Ti5MoSi4 (P4/m)

This crystal was modelled from Hf5MoSi4 (P4/m; itself a constructed crystal) by replacing Hf by Ti.

VASP relaxed the cell in r2SCAN, with PBE PAW potentials (Si, Ti_sv, Mo_sv), a 450 eV cutoff, Gaussian smearing of 0.1 eV. A copy was also relaxed with PBEsol (VASP), the machine-learned potential PET-OMat-S and mBEEF (VASP).

Computing times, on virtual CPUs of a shared Intel Xeon server
Method | k-points | One run
r2SCAN (VASP) | 5×5×9 | not given
r2SCAN (GPAW) | 5×5×9 | 6.9 min on 8 CPUs
PBEsol (VASP) | 5×5×9 | not given
SCAN (VASP) | 5×5×9 | not given
mBEEF (VASP) | 5×5×9 | not given
PET-OMat-S | n/a | under 1 s on 1 CPU
One run is the wall time to compute the 10-atom cell from scratch, at fixed geometry with those k-points, plus any analysis of its bands, orbitals and charges, which differs between methods.

mBEEF is a meta-GGA that was fitted to molecules, solids and adsorption together. The density of states is a broadened average over interpolated bands, and can be 20% or more from the value at the Fermi level itself.

Property | Method and value
Formation energy (eV/atom) | r2SCAN gives −0.789, PBEsol gives −0.822, PET-OMat-S gives −0.750, mBEEF gives −0.716
Volume per atom (Å³) | r2SCAN gives 14.92, PBEsol gives 14.61, PET-OMat-S gives 15.09, mBEEF gives 14.75
Bulk modulus (GPa) | PET-OMat-S gives 155
Density of states within 0.4 eV of E_F (states/eV per atom) | r2SCAN gives 0.52, PBEsol gives 0.55, mBEEF gives 0.53

It has no band gap in r2SCAN, and the states at the Fermi level are mainly Ti d.

At 0 K, PET-OMat-S finds no imaginary vibration in a supercell of 20 atoms.

The crystal is tetragonal (P4/m). Its primitive cell in extended XYZ format, in Å:
10
Lattice="6.5918 0 0 0 6.5918 0 0 0 3.4343" pbc="T T T"
Si 0.827 4.146 0
Si 5.765 2.446 0
Si 2.446 0.827 0
Si 4.146 5.765 0
Mo 3.296 3.296 0
Ti 0 0 0
Ti 1.169 2.195 1.717
Ti 5.422 4.397 1.717
Ti 4.397 1.169 1.717
Ti 2.195 5.422 1.717